Relaxed point defects in CdIn2SnAs4 (I-42m)

Each is one defect in a periodic cell, named by the atoms that it adds and removes. Nearby atoms may have rearranged, and its site needn't be the most stable one. Unless it was free, the lattice is the bulk crystal's, which may come from another functional.

Ge in place of one As atom (As63Cd16GeIn32Sn16, charge -1), relaxed in r2SCAN:
128
Lattice="0 -12.2567 -12.1149 -12.2567 0 -12.1149 12.2567 0 -12.1149" pbc="T T T"
In 3.016 -12.213 -33.277
In 0.046 -9.238 -33.274
Ge 1.573 -10.684 -31.772
Sn 0.05 -12.213 -30.343
Cd -3.032 -9.199 -30.28
Cd 3.056 -9.21 -30.287
Sn -0.004 -6.15 -30.297
As -1.508 -10.774 -28.785
As 4.615 -10.746 -28.775
As 1.522 -7.645 -28.776
In -3.059 -12.248 -27.262
In -6.122 -9.191 -27.258
In -0.01 -9.205 -27.282
In 6.128 -9.207 -27.263
In -3.061 -6.132 -27.261
In 3.055 -6.132 -27.261
In -0.002 -3.07 -27.255
In -9.193 -12.255 -27.249
As 1.544 -10.717 -25.752
As -4.585 -10.717 -25.738
As 7.669 -10.711 -25.74
As -1.536 -7.678 -25.742
As 4.587 -7.676 -25.746
As 1.547 -4.589 -25.741
Sn -9.184 -9.189 -24.216
Sn -3.066 -9.191 -24.243
Sn 3.064 -9.199 -24.246
Sn 9.197 -9.211 -24.232
Cd -6.129 -6.132 -24.225
Cd -0.002 -6.127 -24.227
Cd 6.127 -6.133 -24.227
Sn 3.048 -3.065 -24.232
Cd 0 0 -24.202
As -7.676 -10.728 -22.728
As -1.55 -10.712 -22.727
As 4.584 -10.706 -22.723
As 10.712 -10.69 -22.715
As -4.58 -7.685 -22.721
As 1.553 -7.68 -22.726
As 7.684 -7.678 -22.729
As -1.543 -4.577 -22.72
As 4.583 -4.577 -22.729
As 1.566 -1.55 -22.719
In -6.149 -9.199 -21.21
In -0.002 -9.192 -21.205
In 6.141 -9.194 -21.199
In -9.194 -6.155 -21.208
In -3.065 -6.126 -21.207
In 3.063 -6.12 -21.201
In 9.195 -6.135 -21.19
In -6.121 -3.066 -21.205
In 6.121 -3.064 -21.191
In -0.007 -3.036 -21.201
In -3.033 -0.008 -21.201
As -4.62 -10.742 -19.683
As 1.521 -10.74 -19.683
As 7.667 -10.74 -19.684
As 10.742 -7.654 -19.701
As -7.645 -7.65 -19.668
As -1.523 -7.647 -19.679
As 4.611 -7.646 -19.684
As -4.598 -4.603 -19.681
As 1.518 -4.597 -19.684
As 7.648 -4.61 -19.686
As -1.52 -1.522 -19.657
As 4.602 -1.515 -19.701
Cd -3.073 -9.198 -18.171
Cd 3.067 -9.192 -18.166
Sn -6.122 -6.128 -18.196
Sn 0.003 -6.122 -18.18
Sn 6.136 -6.128 -18.176
Cd -9.191 -3.073 -18.169
Cd -3.059 -3.061 -18.168
Cd 9.191 -3.071 -18.167
Cd 3.062 -3.042 -18.168
Sn -6.114 0.001 -18.18
Sn 6.112 -0.012 -18.182
As -1.517 -10.744 -16.665
As 4.617 -10.747 -16.665
As 7.654 -7.651 -16.673
As -4.619 -7.642 -16.665
As 1.514 -7.643 -16.663
As -7.638 -4.626 -16.667
As -1.516 -4.614 -16.661
As 4.61 -4.612 -16.675
As 10.747 -4.619 -16.67
As -4.609 -1.518 -16.659
As 1.491 -1.515 -16.671
As 7.644 -1.517 -16.669
In 3.056 -0.018 -15.164
In 0.002 -9.197 -15.136
In -3.063 -6.133 -15.147
In 3.069 -6.125 -15.142
In -6.132 -3.066 -15.148
In 0.011 -3.063 -15.147
In 6.128 -3.067 -15.147
In 9.188 -0.004 -15.141
As 1.547 -10.711 -13.61
As -1.551 -7.676 -13.621
As 4.584 -7.676 -13.627
As -4.583 -4.584 -13.624
As 1.542 -4.588 -13.622
As 7.674 -4.585 -13.624
As -7.673 -1.555 -13.62
As -1.547 -1.552 -13.63
As 4.586 -1.544 -13.625
As 10.717 -1.542 -13.62
Cd 0 -6.132 -12.112
Sn -3.06 -3.064 -12.118
Sn 3.071 -3.073 -12.126
Sn 9.196 -3.065 -12.12
Cd -6.13 -0.002 -12.114
Cd 0.001 -0.004 -12.12
Cd 6.133 -0.005 -12.111
As 1.533 -7.68 -10.614
As -1.552 -4.587 -10.608
As 4.58 -4.583 -10.602
As -4.587 -1.558 -10.61
As 1.549 -1.557 -10.613
As 7.684 -1.548 -10.606
In 0.004 -3.077 -9.085
In -3.072 -0.003 -9.088
In 3.068 -0.006 -9.09
As 1.525 -4.624 -7.565
As -1.52 -1.525 -7.57
As 4.614 -1.522 -7.563
Sn 0 -0.005 -6.062
As 1.52 -1.519 -4.548

Ge in place of one As atom (As63Cd16GeIn32Sn16, charge +1), relaxed in r2SCAN:
128
Lattice="0 -12.2567 -12.1149 -12.2567 0 -12.1149 12.2567 0 -12.1149" pbc="T T T"
In 3.061 -12.226 -33.285
In 0.037 -9.207 -33.281
Ge 1.526 -10.739 -31.81
Cd -3.049 -9.206 -30.279
Cd 3.066 -9.208 -30.287
Sn -0.009 -6.143 -30.287
Sn 0.039 -12.22 -30.241
As -1.541 -10.761 -28.751
As 4.599 -10.754 -28.78
As 1.514 -7.67 -28.785
In -6.13 -9.198 -27.257
In -3.069 -6.139 -27.254
In -0.003 -3.074 -27.258
In -0.015 -9.204 -27.246
In 6.126 -9.199 -27.244
In 3.063 -6.138 -27.244
As -4.591 -10.714 -25.732
As 1.542 -10.722 -25.734
As 7.667 -10.725 -25.737
As -1.553 -7.678 -25.726
As 4.574 -7.688 -25.732
As 1.537 -4.593 -25.739
Sn -9.193 -9.193 -24.225
Sn -3.07 -9.199 -24.22
Sn 3.056 -9.205 -24.216
Sn 9.189 -9.2 -24.223
Cd -6.133 -6.137 -24.227
Cd -0.004 -6.135 -24.22
Cd 6.123 -6.136 -24.212
Sn -3.069 -3.07 -24.221
Sn 3.057 -3.067 -24.223
As -7.665 -10.731 -22.75
As -1.552 -10.721 -22.719
As 4.577 -10.721 -22.716
As 10.712 -10.711 -22.721
As -4.587 -7.675 -22.719
As 1.538 -7.683 -22.717
As 7.667 -7.685 -22.72
As -1.545 -4.583 -22.719
As 4.572 -4.59 -22.722
As 1.544 -1.542 -22.721
In -6.134 -9.214 -21.212
In -0.006 -9.202 -21.194
In 6.124 -9.201 -21.191
In -3.06 -6.135 -21.196
In 3.056 -6.133 -21.193
In 9.188 -6.137 -21.185
In -0.005 -3.053 -21.188
In 6.128 -3.078 -21.188
In -3.056 -0.003 -21.186
As -4.62 -10.749 -19.68
As 1.511 -10.748 -19.678
As 7.642 -10.747 -19.674
As -7.65 -7.658 -19.699
As -1.525 -7.656 -19.677
As 4.601 -7.655 -19.678
As 10.731 -7.653 -19.692
As -4.616 -4.619 -19.685
As 1.508 -4.615 -19.679
As 7.64 -4.624 -19.677
As -1.5 -1.499 -19.662
As 4.611 -1.534 -19.695
Cd -3.071 -9.208 -18.171
Cd 3.057 -9.2 -18.164
Sn -6.133 -6.136 -18.156
Sn -0.008 -6.135 -18.169
Sn 6.121 -6.138 -18.165
Cd -9.203 -3.073 -18.168
Cd -3.063 -3.063 -18.167
Cd 3.054 -3.055 -18.169
Cd 9.189 -3.077 -18.167
Sn -6.136 -0.007 -18.166
Sn 6.12 -0.018 -18.173
As -1.524 -10.745 -16.664
As 4.603 -10.746 -16.663
As -4.616 -7.662 -16.667
As 1.51 -7.653 -16.666
As 7.647 -7.659 -16.669
As -7.658 -4.62 -16.665
As -1.532 -4.618 -16.665
As 4.599 -4.613 -16.669
As 10.734 -4.622 -16.663
As -4.618 -1.532 -16.665
As 7.642 -1.531 -16.665
As 1.501 -1.546 -16.639
In -0.004 -9.2 -15.139
In -3.073 -6.137 -15.133
In 3.059 -6.133 -15.144
In -6.135 -3.074 -15.132
In -0.01 -3.082 -15.12
In 6.122 -3.074 -15.139
In -3.08 -0.014 -15.118
In 3.058 -0.025 -15.13
In 9.185 -0.007 -15.144
As 1.54 -10.715 -13.621
As -1.556 -7.685 -13.627
As 4.579 -7.679 -13.63
As -4.593 -4.594 -13.62
As 1.546 -4.594 -13.618
As 7.672 -4.59 -13.622
As -7.685 -1.556 -13.628
As -1.558 -1.561 -13.611
As 4.584 -1.561 -13.61
As 10.702 -1.558 -13.627
Cd -0.015 -6.126 -12.119
Sn -3.074 -3.077 -12.099
Sn 3.061 -3.076 -12.104
Cd -6.124 -0.017 -12.12
Cd -0.004 -0.011 -12.102
Cd 6.123 -0.008 -12.104
Cd 12.246 -0.007 -12.111
As 1.528 -7.667 -10.631
As -1.553 -4.594 -10.602
As 4.586 -4.593 -10.603
As -4.591 -1.557 -10.604
As 1.542 -1.558 -10.601
As 7.674 -1.547 -10.601
In 3.05 -6.142 -9.094
In -0.001 -3.077 -9.076
In 6.123 -3.064 -9.079
In -3.071 -0.009 -9.078
In 3.058 -0.009 -9.078
As 1.516 -4.626 -7.562
As -1.521 -1.528 -7.564
As 4.603 -1.527 -7.56
Sn -0.006 -0.008 -6.052
As 1.513 -1.525 -4.55
In 3.054 -0.003 -3.023

Ge in place of one As atom (As63Cd16GeIn32Sn16, atomic moments summing to 0.6 μB), loosely relaxed in r2SCAN:
128
Lattice="0 -12.2567 -12.1149 -12.2567 0 -12.1149 12.2567 0 -12.1149" pbc="T T T"
In 0.032 -9.192 -33.277
Ge 1.526 -10.73 -31.804
Sn 0.037 -12.22 -30.257
Cd -3.046 -9.199 -30.274
Cd 3.069 -9.196 -30.283
As -1.537 -10.761 -28.754
As 4.599 -10.758 -28.781
As 1.504 -7.661 -28.784
In -0.018 -9.205 -27.254
In 6.122 -9.199 -27.253
In -3.067 -6.135 -27.257
In 3.06 -6.136 -27.252
As -4.589 -10.711 -25.732
As 1.543 -10.718 -25.736
As 7.667 -10.72 -25.736
As -1.55 -7.675 -25.729
As 4.577 -7.682 -25.734
As 1.538 -4.59 -25.737
Sn -3.068 -9.196 -24.229
Sn 3.058 -9.201 -24.226
Sn 9.191 -9.2 -24.227
Cd -6.132 -6.134 -24.224
Cd -0.004 -6.132 -24.218
Cd 6.124 -6.132 -24.211
Sn 3.056 -3.062 -24.227
Cd -0.007 -0.004 -24.21
As -7.667 -10.725 -22.744
As -1.552 -10.716 -22.721
As 4.577 -10.715 -22.717
As 10.714 -10.701 -22.71
As -4.583 -7.677 -22.72
As 1.542 -7.682 -22.717
As 7.672 -7.682 -22.718
As -1.546 -4.578 -22.718
As 4.573 -4.583 -22.72
As 1.554 -1.54 -22.709
In -9.188 -12.223 -21.164
In -6.134 -9.211 -21.217
In -0.005 -9.2 -21.199
In 6.127 -9.198 -21.194
In -3.061 -6.133 -21.202
In 3.058 -6.129 -21.196
In 9.184 -6.128 -21.191
In 6.129 -3.074 -21.191
In -0.005 -3.05 -21.19
In -3.052 -0.004 -21.19
As -4.618 -10.746 -19.681
As 1.515 -10.744 -19.678
As 7.649 -10.741 -19.673
As -7.648 -7.652 -19.699
As -1.523 -7.654 -19.677
As 4.604 -7.652 -19.677
As 10.725 -7.64 -19.688
As -4.611 -4.614 -19.684
As 1.513 -4.608 -19.676
As 7.641 -4.616 -19.674
As -1.504 -1.503 -19.657
As 4.616 -1.533 -19.689
Cd -3.07 -9.205 -18.169
Cd 3.06 -9.197 -18.162
Sn -6.131 -6.133 -18.168
Sn -0.004 -6.131 -18.175
Sn 6.123 -6.134 -18.171
Sn 12.245 -6.135 -18.178
Cd -3.062 -3.061 -18.163
Cd 9.188 -3.072 -18.164
Cd 3.058 -3.05 -18.162
Sn 6.124 -0.015 -18.179
As -1.52 -10.746 -16.663
As 4.609 -10.745 -16.661
As -4.618 -7.656 -16.667
As 7.646 -7.652 -16.667
As 1.511 -7.648 -16.663
As -7.654 -4.619 -16.666
As -1.525 -4.618 -16.662
As 4.604 -4.613 -16.667
As 10.736 -4.616 -16.661
As -4.617 -1.524 -16.662
As 7.642 -1.525 -16.662
As 1.497 -1.539 -16.641
In -0.002 -9.199 -15.14
In 6.128 -9.194 -15.144
In -3.071 -6.135 -15.139
In 3.062 -6.13 -15.144
In -6.134 -3.07 -15.139
In -0.005 -3.078 -15.127
In 6.124 -3.071 -15.142
In 12.253 -3.069 -15.143
In -3.076 -0.006 -15.125
In 3.054 -0.025 -15.138
In 9.187 -0.005 -15.144
As 1.54 -10.715 -13.616
As -1.553 -7.681 -13.623
As 4.581 -7.676 -13.627
As -4.59 -4.591 -13.62
As 1.546 -4.591 -13.616
As 7.672 -4.588 -13.621
As -7.681 -1.552 -13.624
As -1.553 -1.556 -13.614
As 4.584 -1.555 -13.614
As 10.708 -1.549 -13.621
Sn 3.064 -9.192 -12.113
Cd -0.011 -6.125 -12.113
Sn -3.071 -3.072 -12.11
Sn 3.063 -3.073 -12.113
Sn 9.189 -3.067 -12.114
Cd -6.123 -0.012 -12.116
Cd -0.003 -0.007 -12.106
Cd 6.124 -0.006 -12.103
As 1.532 -7.668 -10.627
As -1.554 -4.586 -10.602
As 4.583 -4.586 -10.604
As -4.586 -1.556 -10.603
As 1.544 -1.556 -10.604
As 7.678 -1.547 -10.601
In 3.049 -6.139 -9.101
In -0.001 -3.073 -9.082
In 6.125 -3.063 -9.085
In -3.069 -0.006 -9.084
In 3.059 -0.007 -9.084
As 1.517 -4.621 -7.564
As -1.522 -1.525 -7.564
As 4.605 -1.523 -7.561
Cd 3.055 -3.07 -6.052
Sn -0.004 -0.005 -6.059
Sn 6.126 -0.003 -6.058
As 1.513 -1.52 -4.549
In 3.057 0 -3.024

One interstitial H atom (As24Cd6HIn12Sn6, charge +1), loosely relaxed in r2SCAN:
49
Lattice="3.0642 -9.1926 -6.0574 3.0642 9.1926 -6.0574 9.1926 -3.0642 6.0574" pbc="T T T"
In 6.133 -3.121 -9.096
As 7.401 1.227 -7.796
As 7.645 -4.66 -7.577
As 4.572 -1.599 -7.599
As 4.614 4.586 -7.553
As 10.732 -1.569 -7.537
H 8.276 2.05 -6.804
Sn 6.127 -6.163 -6.059
Cd 9.18 -3.137 -6.058
Sn 12.258 -0.03 -6.071
Cd 3.068 3.037 -6.059
Cd 3.074 9.163 -6.07
Sn 6.021 -0.138 -5.996
As 7.654 -7.666 -4.553
As 10.741 -4.651 -4.555
As 4.633 -4.626 -4.556
As 7.653 -1.572 -4.553
As 13.757 -1.564 -4.573
As 4.603 7.584 -4.579
As 4.598 1.49 -4.544
As 10.776 1.451 -4.5
As 7.615 4.607 -4.506
In 6.206 -9.32 -3.11
In 2.99 -6.079 -3.112
In 9.224 -6.182 -3.029
In 6.111 -3.073 -3.01
In 12.242 -3.098 -3.031
In 3.052 -0.025 -3.02
In 9.159 -0.034 -3.011
In 6.131 2.999 -3.005
In 12.279 3.052 -3.001
In 9.205 6.12 -3.006
As 7.754 -4.548 -1.557
As 10.718 -7.719 -1.506
As 4.59 -1.551 -1.501
As 10.732 -1.553 -1.524
As 1.545 1.519 -1.506
As 7.682 1.516 -1.488
As 10.712 4.554 -1.504
Cd 12.242 -6.172 0.007
Sn 3.083 -3.087 -0.019
Sn 9.238 -3.049 0.01
Cd 6.14 -0.025 0.017
Sn 9.206 3.037 0.01
Cd 6.485 -5.813 0.311
As 10.717 -4.609 1.507
As 7.683 -1.574 1.512
As 10.712 1.503 1.5
In 9.2 -0.032 3.031

One interstitial H atom (As24Cd6HIn12Sn6, charge -1), loosely relaxed in r2SCAN:
49
Lattice="3.0642 -9.1926 -6.0574 3.0642 9.1926 -6.0574 9.1926 -3.0642 6.0574" pbc="T T T"
In 6.143 -3.106 -9.121
In 9.2 -0.031 -9.091
As 7.653 -4.653 -7.59
As 4.639 -1.548 -7.602
As 7.65 1.503 -7.588
As 4.61 4.592 -7.588
As 10.627 -1.56 -7.457
Sn 6.095 -6.135 -6.074
Sn 6.137 -0.024 -6.074
Sn 12.251 -0.011 -6.057
Sn 6.129 6.109 -6.07
Cd 9.11 -3.124 -5.972
Cd 3.088 -2.994 -6.01
As 7.612 -7.662 -4.604
As 10.75 -4.668 -4.559
As 4.6 -4.615 -4.577
As 13.797 -1.544 -4.595
As 4.597 1.488 -4.59
As 10.737 1.515 -4.57
As 7.658 4.573 -4.594
As 4.609 7.63 -4.58
As 7.604 -1.529 -4.513
H 9.311 -9.364 -3.25
In 3.064 -6.146 -3.057
In 12.282 -3.091 -3.066
In 3.037 -0.064 -3.096
In 6.132 3.029 -3.079
In 9.191 -6.193 -3.039
In 6.156 -3.167 -3.007
In 9.272 -0.065 -3.049
In 9.07 6.092 -2.943
As 10.719 -1.656 -1.552
As 4.56 -1.609 -1.577
As 1.56 1.528 -1.565
As 7.726 1.526 -1.589
As 10.713 4.553 -1.552
As 7.771 -4.598 -1.53
As 10.731 -7.609 -1.41
Cd 6.038 0.065 -0.212
Cd 6.181 -6.121 -0.093
Cd 12.233 -0.068 -0.097
Sn 9.201 3.035 -0.022
Sn 9.011 -2.879 0.128
As 10.664 -4.557 1.425
As 10.724 1.496 1.466
As 7.148 -1.068 1.897
In 9.237 -6.13 2.973
In 9.19 0.075 3.105
Cd 9.202 -3.075 5.995

One interstitial H atom (As24Cd6HIn12Sn6, atomic moments summing to 0.6 μB), loosely relaxed in r2SCAN:
49
Lattice="3.0642 -9.1926 -6.0574 3.0642 9.1926 -6.0574 9.1926 -3.0642 6.0574" pbc="T T T"
In 6.134 -3.085 -9.099
In 9.202 -0.022 -9.096
As 7.641 -4.635 -7.576
As 4.616 -1.531 -7.581
As 7.647 1.503 -7.591
As 4.608 4.595 -7.582
As 10.657 -1.551 -7.494
Sn 6.096 -6.114 -6.057
Sn 6.126 -0.005 -6.074
Sn 12.247 -0.014 -6.062
Sn 6.107 6.116 -6.054
Cd 9.12 -3.094 -6.003
As 7.618 -7.653 -4.602
As 4.57 -4.597 -4.573
As 10.734 -4.642 -4.566
As 13.779 -1.532 -4.576
As 4.597 1.507 -4.58
As 10.734 1.517 -4.58
As 7.633 4.581 -4.576
As 4.599 7.641 -4.561
As 7.6 -1.522 -4.534
In 9.202 -6.183 -3.06
In 12.277 -3.101 -3.068
In 3.056 -0.006 -3.056
In 9.219 -0.025 -3.071
In 6.114 3.042 -3.053
In 3.061 -6.142 -3.045
In 6.109 -3.107 -3.032
In 9.088 6.055 -2.932
As 7.681 -4.62 -1.562
As 10.729 -1.576 -1.57
As 7.704 1.537 -1.564
As 4.545 -1.589 -1.544
As 1.555 1.533 -1.513
As 10.71 4.541 -1.512
As 10.714 -7.622 -1.438
Cd 6.067 0.042 -0.162
Sn 9.141 -3.029 -0.056
Cd 6.13 -6.131 -0.045
Cd 12.234 -6.052 0.027
Cd 12.24 -0.026 -0.049
Sn 9.189 3.033 0.001
As 10.652 -4.535 1.499
As 10.719 1.518 1.493
As 7.347 -1.262 1.807
H 6.397 -0.322 2.613
In 9.197 -6.149 3.006
In 9.224 0.067 3.119
Cd 9.185 -3.078 6.027
